Relaxed point defects in In7ScO12 (R-3)

Each is one defect in a periodic cell, named by the atoms that it adds and removes. Nearby atoms may have rearranged, and its site needn't be the most stable one. Unless it was free, the lattice is the bulk crystal's, which may come from another functional.

O in place of one In atom (In41O73Sc6, charge +1, atomic moments summing to 1.7 μB), loosely relaxed in r2SCAN:
120
Lattice="8.2271 4.7499 0 8.2271 -4.7499 0 2.7424 -1.5833 -19.3711" pbc="T T T"
Sc 5.503 -3.163 -19.224
Sc 8.229 1.572 -19.056
Sc 10.981 -3.169 -19.03
O 12.075 -4.682 -18.162
O 9.119 -3.375 -18.172
O 14.573 -3.327 -18.222
O 11.731 -1.455 -18.168
O 17.257 -1.465 -18.227
O 6.274 -1.421 -18.193
O 9.3 0.031 -18.217
O 14.829 0.03 -18.21
O 11.821 1.392 -18.205
In 2.765 -1.595 -17.353
In 8.215 -1.607 -17.35
In 13.71 -1.565 -17.349
In 5.497 -0.002 -16.623
In 10.965 0 -16.628
In 16.45 -0.013 -16.633
O 10.153 -4.945 -15.774
O 7.422 -2.996 -15.771
O 12.909 -2.99 -15.775
O 4.37 -1.579 -15.761
O 9.85 -1.582 -15.772
O 15.342 -1.588 -15.767
O 7.419 -0.184 -15.762
O 12.896 -0.187 -15.766
O 10.158 1.759 -15.776
In 10.968 -3.173 -14.922
In 8.228 1.578 -14.903
In 13.712 1.579 -14.919
In 8.227 -1.589 -14.219
In 13.71 -1.589 -14.218
In 10.968 3.16 -14.218
O 11.779 -4.575 -13.344
O 9.335 -3.173 -13.337
O 6.297 -1.769 -13.332
O 11.78 -1.769 -13.336
O 9.036 0.172 -13.333
O 14.518 0.172 -13.339
O 6.593 1.583 -13.33
O 12.077 1.575 -13.337
O 9.041 2.985 -13.328
In 5.482 -0.007 -12.482
In 10.968 -0.008 -12.477
In 16.448 -0.006 -12.475
In 10.968 -3.177 -11.798
In 8.226 1.583 -11.788
In 13.703 1.575 -11.795
O 9.855 -4.752 -10.893
O 7.398 -3.36 -10.891
O 12.887 -3.35 -10.882
O 4.669 -1.414 -10.899
O 10.165 -1.417 -10.899
O 15.637 -1.418 -10.882
O 7.112 0.004 -10.901
O 12.6 -0.003 -10.877
O 10.151 1.398 -10.891
In 8.225 -1.59 -10.077
In 13.704 -1.595 -10.024
In 10.962 3.161 -10.042
In 5.485 -0.003 -9.366
In 10.959 -0.007 -9.358
In 16.444 -0.012 -9.356
O 9.039 -2.997 -8.494
O 6.597 -1.583 -8.481
O 9.036 -0.168 -8.462
O 11.762 1.751 -8.451
O 12.07 -1.574 -8.405
O 3.568 -0.194 -8.442
O 14.515 -0.199 -8.431
O 6.259 1.745 -8.42
O 9.335 3.176 -8.437
In 13.705 1.581 -7.658
In 10.959 -3.195 -7.63
In 8.217 1.594 -7.594
In 8.228 -1.599 -6.975
In 2.755 -1.588 -6.906
In 13.679 -1.573 -6.879
O 7.147 -3.198 -6.087
O 10.137 -1.794 -6.064
O 4.722 -1.747 -6.061
O 10.173 -4.584 -6.012
O 7.49 0.161 -6.027
O 12.863 0.228 -5.961
O 9.869 1.62 -5.97
O 7.371 2.949 -6.014
O 12.572 -3.182 -5.925
In 5.567 -0.007 -5.239
In 10.9 -0.041 -5.235
In 16.453 -0.03 -5.187
In 5.611 -3.113 -4.55
In 10.919 -3.127 -4.496
In 8.194 1.553 -4.422
O 9.054 -3.352 -3.599
O 6.347 -1.372 -3.625
O 11.753 -1.306 -3.628
O 3.774 -0.368 -3.616
O 9.405 0.033 -3.586
O 14.791 0.02 -3.614
O 6.173 1.343 -3.606
O 11.805 2.055 -3.583
O 8.776 3.366 -3.589
O 3.058 -1.506 -3.214
In 8.258 -1.603 -2.695
In 13.692 -1.57 -2.731
In 8.275 -4.776 -1.971
In 5.534 -0.025 -1.943
In 10.904 0.018 -1.921
O 7.389 -2.99 -1.176
O 9.861 -1.643 -1.158
O 7.494 -0.143 -1.182
O 12.899 -0.101 -1.241
O 4.594 1.762 -1.237
O 7.086 3.114 -1.187
O 4.53 -1.554 -0.998
O 1.874 -0.069 -1.012
O 10.092 1.686 -1.045
Sc 5.515 -3.174 -0.284
Sc 10.973 -3.172 -0.265
Sc 8.236 1.599 -0.276

O in place of one In atom (In41O73Sc6, charge -1), loosely relaxed in r2SCAN:
120
Lattice="8.2271 4.7499 0 8.2271 -4.7499 0 2.7424 -1.5833 -19.3711" pbc="T T T"
Sc 5.496 -3.155 -19.288
Sc 8.222 1.577 -19.052
Sc 10.979 -3.165 -19.043
O 9.13 -3.376 -18.151
O 14.58 -3.322 -18.185
O 17.258 -1.475 -18.187
O 6.276 -1.413 -18.19
O 9.293 0.039 -18.179
O 14.839 0.034 -18.192
O 11.811 1.391 -18.186
O 12.074 -4.657 -18.142
O 11.716 -1.458 -18.141
In 2.778 -1.587 -17.365
In 8.21 -1.611 -17.359
In 13.706 -1.548 -17.366
In 5.502 0.008 -16.639
In 10.963 0.012 -16.634
In 16.454 -0.014 -16.643
O 10.155 -4.943 -15.753
O 7.429 -2.997 -15.751
O 12.915 -2.983 -15.755
O 4.377 -1.568 -15.748
O 9.85 -1.571 -15.75
O 15.343 -1.578 -15.745
O 7.415 -0.183 -15.739
O 12.893 -0.182 -15.747
O 10.163 1.763 -15.747
In 5.487 -3.165 -14.922
In 10.971 -3.167 -14.926
In 8.228 1.584 -14.901
In 2.744 -1.583 -14.217
In 8.23 -1.585 -14.215
In 13.712 -1.585 -14.218
O 11.781 -4.57 -13.332
O 9.338 -3.168 -13.326
O 6.301 -1.765 -13.321
O 11.783 -1.763 -13.324
O 9.037 0.176 -13.319
O 14.521 0.177 -13.327
O 6.595 1.587 -13.318
O 12.08 1.583 -13.326
O 9.045 2.987 -13.314
In 5.484 -0.003 -12.47
In 10.971 -0.002 -12.466
In 16.453 -0.002 -12.465
In 10.968 -3.17 -11.789
In 8.229 1.584 -11.778
In 13.709 1.582 -11.786
O 9.86 -4.749 -10.889
O 7.409 -3.35 -10.891
O 12.893 -3.35 -10.889
O 4.667 -1.411 -10.895
O 10.161 -1.41 -10.897
O 15.639 -1.412 -10.891
O 7.114 0.002 -10.896
O 12.601 0 -10.888
O 10.155 1.404 -10.886
In 8.227 -1.584 -10.039
In 13.708 -1.591 -10.024
In 10.964 3.165 -10.011
In 5.483 -0.006 -9.348
In 10.967 -0.001 -9.341
In 16.449 -0.004 -9.342
O 9.038 -2.988 -8.483
O 6.6 -1.586 -8.473
O 12.074 -1.591 -8.452
O 9.034 -0.173 -8.47
O 14.516 -0.185 -8.463
O 6.278 1.749 -8.453
O 11.77 1.758 -8.456
O 3.563 -0.186 -8.446
O 9.336 3.177 -8.449
In 10.959 -3.182 -7.603
In 8.223 1.59 -7.584
In 13.709 1.579 -7.609
In 2.744 -1.579 -6.856
In 8.238 -1.59 -6.921
In 13.684 -1.582 -6.891
O 7.133 -3.179 -6.056
O 4.716 -1.753 -6.073
O 10.169 -1.748 -6.055
O 10.143 -4.551 -6.045
O 12.581 -3.192 -5.983
O 7.454 0.171 -6.032
O 12.884 0.194 -6.031
O 9.845 1.589 -6.038
O 7.372 2.963 -6.046
In 5.541 -0.02 -5.199
In 10.951 0.024 -5.167
In 16.429 -0.027 -5.144
In 10.945 -3.152 -4.492
In 5.542 -3.135 -4.482
In 8.199 1.596 -4.415
O 2.898 -1.528 -3.664
O 3.778 -0.355 -3.655
O 9.062 -3.325 -3.61
O 6.348 -1.38 -3.62
O 11.768 -1.353 -3.622
O 9.364 0.026 -3.598
O 14.78 0.02 -3.597
O 6.171 1.356 -3.608
O 11.824 1.627 -3.635
O 8.873 3.379 -3.64
In 8.263 -1.584 -2.68
In 13.7 -1.573 -2.709
In 5.452 -0.076 -1.978
In 16.548 -0.067 -2.024
In 10.951 0.134 -1.996
O 7.421 -3.01 -1.163
O 9.885 -1.568 -1.153
O 7.435 -0.15 -1.16
O 12.905 -0.137 -1.183
O 4.609 1.747 -1.209
O 7.095 3.115 -1.169
O 4.522 -1.626 -1.012
O 1.899 -0.033 -1.016
O 10.049 1.688 -1.014
Sc 5.524 -3.181 -0.293
Sc 10.958 -3.143 -0.293
Sc 8.213 1.583 -0.276

O in place of one In atom (In41O73Sc6, charge -3), loosely relaxed in r2SCAN:
120
Lattice="8.2271 4.7499 0 8.2271 -4.7499 0 2.7424 -1.5833 -19.3711" pbc="T T T"
Sc 13.719 1.576 -19.289
Sc 10.979 -3.174 -19.056
Sc 8.227 1.574 -19.058
O 14.577 -3.333 -18.152
O 17.275 -1.47 -18.16
O 6.274 -1.426 -18.162
O 14.84 0.028 -18.156
O 12.076 -4.632 -18.096
O 9.14 -3.385 -18.122
O 11.711 -1.478 -18.115
O 9.305 0.036 -18.141
O 11.82 1.356 -18.139
In 2.801 -1.594 -17.392
In 8.215 -1.621 -17.373
In 13.702 -1.559 -17.374
In 5.51 0.003 -16.64
In 10.962 0.001 -16.627
In 16.465 -0.026 -16.645
O 10.161 -4.953 -15.739
O 7.437 -3.01 -15.739
O 12.926 -2.993 -15.732
O 4.385 -1.574 -15.739
O 9.854 -1.581 -15.732
O 15.349 -1.584 -15.731
O 7.419 -0.194 -15.727
O 12.892 -0.198 -15.729
O 10.168 1.755 -15.735
In 10.977 -3.178 -14.93
In 8.233 1.576 -14.905
In 13.719 1.574 -14.93
In 8.233 -1.596 -14.216
In 13.717 -1.594 -14.214
In 10.975 3.157 -14.223
O 11.784 -4.581 -13.334
O 9.343 -3.181 -13.328
O 6.302 -1.773 -13.326
O 11.786 -1.774 -13.322
O 9.041 0.165 -13.323
O 14.526 0.169 -13.332
O 6.6 1.575 -13.319
O 12.085 1.573 -13.334
O 9.049 2.976 -13.317
In 5.484 -0.014 -12.466
In 10.975 -0.011 -12.466
In 16.457 -0.014 -12.466
In 10.968 -3.182 -11.785
In 8.233 1.571 -11.776
In 13.71 1.574 -11.785
O 9.865 -4.768 -10.903
O 7.417 -3.36 -10.919
O 12.897 -3.363 -10.909
O 4.662 -1.421 -10.909
O 10.154 -1.416 -10.92
O 15.64 -1.42 -10.916
O 7.113 -0.013 -10.917
O 12.604 -0.013 -10.914
O 10.161 1.397 -10.906
In 8.223 -1.593 -10.038
In 13.711 -1.602 -10.038
In 10.966 3.151 -9.981
In 5.479 -0.022 -9.333
In 10.962 -0.007 -9.335
In 16.457 -0.016 -9.337
O 9.037 -2.986 -8.524
O 6.598 -1.616 -8.513
O 12.071 -1.614 -8.52
O 3.554 -0.189 -8.467
O 9.024 -0.182 -8.496
O 14.518 -0.193 -8.51
O 6.301 1.74 -8.501
O 11.763 1.747 -8.482
O 9.334 3.158 -8.473
In 10.954 -3.177 -7.608
In 8.234 1.579 -7.573
In 13.7 1.551 -7.599
In 8.216 -1.614 -6.908
In 13.685 -1.601 -6.915
In 2.738 -1.556 -6.773
O 4.741 -1.778 -6.162
O 10.021 -4.522 -6.147
O 7.088 -3.172 -6.052
O 12.578 -3.186 -6.075
O 10.153 -1.754 -6.087
O 7.441 0.162 -6.062
O 12.876 0.152 -6.111
O 9.848 1.563 -6.059
O 7.371 2.957 -6.079
In 5.544 0.007 -5.194
In 10.972 -0.039 -5.134
In 16.351 -0.017 -5.127
In 10.917 -3.233 -4.494
In 8.252 1.609 -4.403
In 13.602 1.642 -4.416
O 3.717 -0.56 -4.266
O 11.752 1.251 -3.663
O 8.882 3.398 -3.666
O 8.986 -3.325 -3.628
O 11.746 -1.489 -3.612
O 6.296 -1.385 -3.585
O 9.286 -0.038 -3.607
O 14.729 0.04 -3.58
O 6.246 1.381 -3.604
O 3.576 0.273 -3.002
In 8.217 -1.607 -2.688
In 13.67 -1.586 -2.727
In 16.549 -0.086 -2.067
In 10.963 0.123 -2.066
In 5.437 -0.052 -1.981
O 7.414 -3.02 -1.138
O 9.881 -1.576 -1.138
O 7.414 -0.156 -1.124
O 12.905 -0.159 -1.127
O 4.66 1.777 -1.082
O 7.109 3.111 -1.145
O 4.529 -1.628 -0.965
O 10.056 1.65 -0.98
O 1.775 -0.044 -0.852
Sc 10.963 -3.143 -0.306
Sc 13.749 1.55 -0.299
Sc 8.211 1.572 -0.278

O in place of one In atom (In41O73Sc6, charge -2, atomic moments summing to 0.9 μB), loosely relaxed in r2SCAN:
120
Lattice="8.2271 4.7499 0 8.2271 -4.7499 0 2.7424 -1.5833 -19.3711" pbc="T T T"
Sc 5.498 -3.162 -19.308
Sc 10.985 -3.171 -19.051
Sc 8.23 1.574 -19.059
O 14.584 -3.329 -18.168
O 17.268 -1.474 -18.172
O 6.277 -1.419 -18.183
O 9.304 0.032 -18.162
O 14.844 0.037 -18.182
O 11.82 1.383 -18.176
O 12.078 -4.659 -18.132
O 9.136 -3.38 -18.142
O 11.718 -1.47 -18.125
In 2.787 -1.592 -17.37
In 8.213 -1.616 -17.365
In 13.711 -1.55 -17.375
In 5.508 0.005 -16.644
In 10.966 0.007 -16.636
In 16.462 -0.016 -16.648
O 10.159 -4.945 -15.746
O 7.434 -3.002 -15.745
O 12.921 -2.988 -15.747
O 4.382 -1.568 -15.742
O 9.853 -1.573 -15.739
O 15.348 -1.577 -15.74
O 7.417 -0.186 -15.732
O 12.895 -0.186 -15.743
O 10.168 1.758 -15.741
In 5.491 -3.168 -14.924
In 10.976 -3.169 -14.927
In 8.231 1.582 -14.902
In 2.747 -1.585 -14.218
In 8.233 -1.587 -14.215
In 13.715 -1.587 -14.22
O 11.783 -4.572 -13.331
O 9.341 -3.171 -13.325
O 6.302 -1.765 -13.322
O 11.787 -1.764 -13.322
O 9.039 0.174 -13.317
O 14.523 0.175 -13.328
O 6.598 1.585 -13.317
O 12.083 1.581 -13.328
O 9.049 2.985 -13.315
In 5.484 -0.004 -12.467
In 10.973 -0.003 -12.46
In 16.455 -0.004 -12.465
In 5.484 -3.166 -11.784
In 10.968 -3.17 -11.786
In 8.232 1.582 -11.775
O 9.862 -4.751 -10.89
O 12.895 -3.351 -10.898
O 7.414 -3.346 -10.904
O 4.664 -1.411 -10.898
O 10.159 -1.408 -10.903
O 15.642 -1.41 -10.905
O 7.113 -0.003 -10.904
O 12.6 0.003 -10.898
O 10.158 1.407 -10.887
In 8.226 -1.583 -10.032
In 13.71 -1.588 -10.036
In 10.965 3.166 -9.988
In 5.482 -0.007 -9.341
In 10.968 0.006 -9.329
In 16.447 -0.005 -9.338
O 9.033 -2.983 -8.493
O 6.591 -1.594 -8.477
O 12.074 -1.601 -8.497
O 3.562 -0.189 -8.451
O 9.028 -0.174 -8.483
O 14.514 -0.174 -8.492
O 6.296 1.753 -8.488
O 11.768 1.765 -8.45
O 9.336 3.18 -8.453
In 10.961 -3.178 -7.619
In 8.229 1.589 -7.579
In 13.703 1.579 -7.577
In 8.223 -1.593 -6.906
In 13.69 -1.591 -6.916
In 2.732 -1.567 -6.804
O 10.1 -4.524 -6.077
O 12.583 -3.194 -6.054
O 10.169 -1.729 -6.091
O 12.894 0.171 -6.095
O 9.841 1.574 -6.051
O 7.373 2.964 -6.07
O 7.104 -3.162 -6.035
O 4.699 -1.735 -6.046
O 7.439 0.174 -6.049
In 5.538 0.014 -5.184
In 10.978 0.003 -5.142
In 16.385 -0.024 -5.135
In 10.894 -3.13 -4.527
In 8.236 1.589 -4.411
In 13.665 1.604 -4.418
O 3.018 -1.154 -3.703
O 11.803 1.243 -3.651
O 8.856 3.378 -3.653
O 9.017 -3.329 -3.62
O 11.764 -1.481 -3.604
O 6.288 -1.378 -3.6
O 3.842 0.007 -3.615
O 9.306 -0.04 -3.616
O 14.769 0.024 -3.58
O 6.228 1.374 -3.597
In 8.225 -1.603 -2.684
In 13.693 -1.578 -2.718
In 5.458 -0.052 -1.968
In 16.549 -0.086 -2.046
In 10.966 0.124 -2.048
O 7.418 -3.023 -1.152
O 4.635 1.748 -1.157
O 7.108 3.106 -1.153
O 9.882 -1.57 -1.146
O 7.43 -0.159 -1.139
O 12.917 -0.165 -1.139
O 4.531 -1.623 -1.01
O 1.886 -0.032 -1
O 10.06 1.662 -0.996
Sc 10.963 -3.137 -0.302
Sc 8.222 1.573 -0.278
Sc 13.749 1.556 -0.299

Sc in place of one O atom (In42O71Sc7, charge +1), loosely relaxed in r2SCAN:
120
Lattice="8.2271 4.7499 0 8.2271 -4.7499 0 2.7424 -1.5833 -19.3711" pbc="T T T"
Sc 5.496 -3.16 -19.07
Sc 10.981 -3.151 -19.063
Sc 8.243 1.597 -19.049
O 12.088 -4.693 -18.235
O 9.101 -3.351 -18.229
O 14.573 -3.346 -18.232
O 6.281 -1.435 -18.218
O 11.763 -1.429 -18.23
O 17.26 -1.419 -18.233
O 9.346 0.044 -18.229
O 14.824 0.055 -18.206
O 11.849 1.401 -18.202
In 2.753 -1.569 -17.401
In 8.251 -1.581 -17.401
In 13.716 -1.593 -17.397
In 5.513 0.02 -16.661
In 10.953 -0.001 -16.657
In 16.473 -0.032 -16.655
O 7.465 -2.984 -15.858
O 4.353 -1.557 -15.855
O 10.162 -4.933 -15.781
O 12.899 -3.003 -15.791
O 9.875 -1.594 -15.782
O 15.348 -1.62 -15.818
O 7.446 -0.18 -15.822
O 12.895 -0.237 -15.842
O 10.142 1.768 -15.825
In 13.719 1.57 -15.242
In 10.976 -3.183 -14.91
In 8.232 1.565 -14.904
In 8.24 -1.597 -14.283
In 13.72 -1.615 -14.274
In 10.973 3.144 -14.283
O 6.242 -1.672 -13.555
O 14.656 0.166 -13.563
O 12.042 1.453 -13.558
O 11.769 -4.634 -13.318
O 9.307 -3.165 -13.302
O 11.82 -1.791 -13.307
O 9.003 0.138 -13.318
O 6.593 1.592 -13.305
O 9.086 2.924 -13.313
In 16.48 -0.077 -12.498
In 10.941 -0.029 -12.498
In 5.489 -0.008 -12.447
In 13.734 1.568 -12.325
In 10.976 -3.207 -11.807
In 8.214 1.552 -11.763
O 12.727 0.027 -10.958
O 9.765 -4.698 -10.866
O 4.689 -1.718 -10.887
O 10.224 -1.421 -10.891
O 15.611 -1.403 -10.885
O 7.084 -0.065 -10.861
O 10.169 1.362 -10.875
O 12.841 -3.57 -10.819
O 7.142 -3.29 -10.801
In 13.661 -1.782 -10.099
In 8.292 -1.626 -10.126
In 2.682 -1.547 -10.074
Sc 13.532 1.373 -9.693
In 10.82 -0.029 -9.27
In 16.437 -0.04 -9.283
In 5.571 -0.145 -9.142
O 12.079 -1.55 -8.509
O 3.512 -0.224 -8.467
O 8.869 -0.205 -8.468
O 11.862 1.679 -8.497
O 9.344 3.126 -8.47
O 8.951 -2.94 -8.444
O 14.465 0.018 -8.45
O 6.251 1.794 -8.444
In 10.998 -3.165 -7.613
In 8.163 1.619 -7.556
In 5.644 -2.766 -7.173
In 2.691 -1.545 -6.877
In 13.681 -1.458 -6.899
In 8.385 -1.516 -6.776
O 10.136 -4.498 -6.051
O 10.304 -1.677 -6.054
O 9.856 1.575 -6.06
O 12.62 -3.111 -6.042
O 7.389 0.194 -6.029
O 7.409 3.06 -6.037
O 13.006 0.326 -5.945
O 7.227 -2.977 -5.783
O 4.523 -1.665 -5.774
In 8.244 -4.721 -5.098
In 5.479 0.098 -5.073
In 11.051 0.085 -5.111
In 10.994 -3.105 -4.456
In 8.252 1.614 -4.446
In 5.503 -3.119 -4.218
O 9.081 -3.317 -3.565
O 11.818 -1.346 -3.589
O 9.366 0.015 -3.621
O 6.333 1.452 -3.567
O 9.065 3.375 -3.6
O 6.312 -1.32 -3.535
O 14.864 0.013 -3.544
O 3.866 0.091 -3.529
O 11.769 1.444 -3.522
In 8.259 -1.552 -2.722
In 13.726 -1.563 -2.698
In 2.754 -1.518 -2.716
In 8.245 -4.725 -1.984
In 5.507 0.037 -1.965
In 10.976 0.027 -1.989
O 7.378 -2.952 -1.18
O 4.396 -1.604 -1.164
O 9.884 -1.603 -1.169
O 7.47 -0.122 -1.161
O 12.939 -0.121 -1.157
O 10.125 1.797 -1.164
O 1.962 -0.131 -1.15
O 4.653 1.798 -1.144
O 7.142 3.151 -1.148
Sc 5.501 -3.144 -0.308
Sc 10.98 -3.148 -0.318
Sc 8.248 1.6 -0.314

Sc in place of one O atom (In42O71Sc7, charge +3), loosely relaxed in r2SCAN:
120
Lattice="8.2271 4.7499 0 8.2271 -4.7499 0 2.7424 -1.5833 -19.3711" pbc="T T T"
Sc 8.205 1.595 -19.07
Sc 13.686 1.578 -19.076
Sc 10.965 -3.174 -18.801
O 6.252 -1.441 -18.259
O 14.793 0.031 -18.252
O 12.07 -4.741 -18.153
O 9.044 -3.378 -18.181
O 14.56 -3.367 -18.218
O 11.751 -1.412 -18.182
O 17.221 -1.449 -18.199
O 9.323 0.07 -18.216
O 11.807 1.407 -18.228
In 8.209 -1.57 -17.46
In 13.718 -1.594 -17.352
In 10.943 3.139 -17.315
In 5.477 -0.019 -16.628
In 10.966 -0.007 -16.626
In 16.432 -0.018 -16.63
O 7.354 -2.989 -15.858
O 12.893 -3.007 -15.802
O 9.862 -1.65 -15.847
O 15.327 -1.595 -15.789
O 7.436 -0.171 -15.844
O 12.888 -0.207 -15.786
O 10.126 -4.93 -15.734
O 4.375 -1.598 -15.747
O 10.144 1.725 -15.741
In 10.988 -3.182 -14.88
In 13.695 1.541 -14.906
In 8.196 1.573 -14.895
In 8.212 -1.614 -14.442
In 13.708 -1.614 -14.233
In 10.961 3.145 -14.203
O 11.787 -1.819 -13.357
O 14.509 0.158 -13.381
O 6.597 1.555 -13.358
O 12.092 1.559 -13.371
O 9.026 2.931 -13.357
O 11.76 -4.59 -13.347
O 9.22 -3.051 -13.187
O 6.444 -1.767 -13.213
O 8.969 -0.009 -13.212
In 16.426 -0.064 -12.508
In 5.465 -0.008 -12.455
In 11 -0.039 -12.515
In 13.641 1.51 -11.779
In 8.227 1.608 -11.75
In 11.036 -3.245 -11.737
In 8.248 -1.629 -11.464
O 9.836 -4.809 -10.966
O 10.227 -1.451 -10.957
O 10.184 1.399 -10.975
O 7.35 -3.401 -10.934
O 4.667 -1.456 -10.929
O 15.606 -1.419 -10.911
O 12.585 -0.076 -10.92
O 7.108 -0.004 -10.922
O 12.92 -3.442 -10.84
In 13.688 -1.653 -10.017
In 10.964 3.153 -10.03
In 8.205 -4.736 -9.404
In 10.914 -0.019 -9.408
In 5.617 -0.215 -9.268
O 9.154 -3.047 -8.615
O 8.96 -0.028 -8.62
O 12.033 -1.562 -8.461
O 14.518 -0.135 -8.477
O 11.704 1.727 -8.459
O 3.596 -0.233 -8.447
O 6.246 1.717 -8.434
O 9.319 3.222 -8.45
In 5.509 -2.977 -7.783
In 11.015 -3.221 -7.654
Sc 8.299 -1.593 -7.698
In 8.199 1.642 -7.62
In 13.683 -1.503 -6.969
In 10.947 3.164 -6.917
O 7.266 -3.02 -6.157
O 9.95 -1.624 -6.179
O 7.38 0.018 -6.148
O 12.929 0.271 -6.087
O 10.161 -4.525 -6.012
O 12.536 -3.057 -6.02
O 4.651 -1.735 -5.991
O 9.791 1.607 -5.994
O 7.361 2.967 -6.023
In 11.006 0.035 -5.263
In 16.418 -0.005 -5.251
In 5.424 0.079 -5.248
In 8.198 -1.537 -4.959
In 10.991 -3.186 -4.456
In 13.63 1.592 -4.504
In 8.215 1.676 -4.447
O 8.988 -3.135 -3.664
O 11.728 -1.362 -3.661
O 14.825 0.045 -3.657
O 6.437 -1.448 -3.649
O 9.172 -0.088 -3.643
O 3.883 -0.017 -3.621
O 6.274 1.398 -3.643
O 11.696 1.4 -3.631
O 9.032 3.447 -3.633
In 13.69 -1.558 -2.772
In 2.726 -1.569 -2.739
In 8.193 -1.569 -2.283
In 5.437 0.046 -2.036
In 10.983 0.02 -2.034
In 16.416 -0.024 -2.029
O 4.385 -1.628 -1.217
O 1.936 -0.113 -1.221
O 12.938 -0.128 -1.214
O 4.583 1.807 -1.215
O 10.071 1.772 -1.221
O 7.096 3.098 -1.221
O 7.413 -3.057 -1.029
O 9.885 -1.531 -1.038
O 7.311 -0.141 -1.021
Sc 10.962 -3.163 -0.295
Sc 8.206 1.603 -0.289
Sc 13.684 1.58 -0.294

Sc in place of one O atom (In42O71Sc7, charge +5), loosely relaxed in r2SCAN:
120
Lattice="8.2271 4.7499 0 8.2271 -4.7499 0 2.7424 -1.5833 -19.3711" pbc="T T T"
Sc 8.239 1.603 -19.07
Sc 13.703 1.581 -19.06
Sc 10.992 -3.161 -18.905
O 6.276 -1.436 -18.254
O 12.084 -4.717 -18.162
O 9.081 -3.352 -18.192
O 14.582 -3.337 -18.233
O 11.774 -1.423 -18.175
O 17.25 -1.433 -18.193
O 14.822 0.05 -18.238
O 9.35 0.067 -18.219
O 11.828 1.412 -18.221
In 8.233 -1.559 -17.447
In 13.751 -1.568 -17.334
In 10.971 3.159 -17.327
In 5.509 -0.002 -16.661
In 8.235 -4.726 -16.642
In 10.987 0.014 -16.634
O 7.378 -2.967 -15.792
O 12.989 -2.981 -15.782
O 9.874 -1.623 -15.819
O 7.449 -0.148 -15.821
O 10.143 -4.891 -15.716
O 4.415 -1.558 -15.721
O 15.354 -1.511 -15.727
O 12.905 -0.169 -15.749
O 10.172 1.75 -15.738
In 11.074 -3.142 -14.983
In 8.208 1.611 -14.916
In 13.709 1.574 -14.863
In 8.238 -1.569 -14.418
In 2.769 -1.575 -14.227
In 13.705 -1.53 -14.199
O 11.714 -4.515 -13.361
O 11.738 -1.756 -13.394
O 9.074 2.917 -13.354
O 14.84 -3.1 -13.338
O 12.131 1.647 -13.303
O 8.947 0.047 -13.181
O 14.51 0.255 -13.238
O 6.486 -1.703 -13.064
O 9.05 -2.965 -12.985
In 16.472 -0.104 -12.605
In 10.997 0.043 -12.512
In 5.438 0.092 -12.541
In 10.949 -3.178 -11.776
In 8.201 1.684 -11.73
In 5.433 -3.099 -11.646
In 8.191 -1.512 -11.447
O 9.775 -4.772 -10.97
O 12.874 -3.242 -10.961
O 10.201 -1.385 -10.971
O 4.585 -1.292 -10.923
O 15.581 -1.248 -10.939
O 7.034 0.132 -10.881
O 12.571 0.051 -10.885
O 10.134 1.422 -10.927
O 7.074 -2.727 -10.062
In 13.669 -1.513 -10.022
In 10.917 3.158 -10.015
In 5.372 0.138 -9.485
In 10.88 -0.062 -9.386
In 16.457 -0.027 -9.349
O 9.316 -3.146 -8.647
O 8.962 -0.209 -8.615
O 6.289 1.749 -8.519
O 11.736 1.694 -8.455
O 9.31 3.114 -8.458
O 12.078 -1.567 -8.434
O 3.623 -0.252 -8.415
O 14.537 -0.23 -8.417
Sc 7.974 -1.852 -8.249
In 8.214 1.463 -7.611
In 11.024 -3.206 -7.543
In 13.537 1.365 -7.494
In 13.726 -1.683 -6.919
In 10.906 3.102 -6.899
O 7.167 -0.265 -6.569
O 7.302 -3.121 -6.519
O 12.584 -3.191 -6.002
O 4.629 -1.92 -6.004
O 10.147 -1.786 -6.044
O 1.938 0.129 -6.007
O 9.781 1.49 -6.011
O 7.413 2.857 -6.025
O 12.967 0.064 -5.914
In 8.2 -1.595 -5.293
In 5.44 -0.063 -5.263
In 16.409 -0.04 -5.295
In 10.981 -0.053 -5.17
In 10.988 -3.223 -4.429
In 8.261 1.691 -4.367
In 13.574 1.523 -4.331
O 8.92 -3.169 -3.803
O 6.48 -1.511 -3.834
O 9.101 -0.168 -3.829
O 14.845 -0.015 -3.688
O 6.3 1.333 -3.679
O 11.732 -1.416 -3.561
O 3.91 -0.07 -3.633
O 11.638 1.358 -3.586
O 9.063 3.454 -3.631
In 13.711 -1.618 -2.772
In 2.731 -1.571 -2.703
In 8.215 -1.586 -2.45
In 5.462 0.039 -2.031
In 16.423 -0.023 -2.042
In 11.035 -0.01 -1.944
O 4.416 -1.641 -1.236
O 1.946 -0.108 -1.221
O 13.004 -0.123 -1.216
O 4.617 1.791 -1.2
O 10.091 1.752 -1.209
O 7.123 3.079 -1.242
O 7.412 -3.029 -1.114
O 9.874 -1.569 -1.105
O 7.374 -0.152 -1.112
Sc 5.497 -3.16 -0.29
Sc 10.983 -3.163 -0.306
Sc 8.222 1.591 -0.295
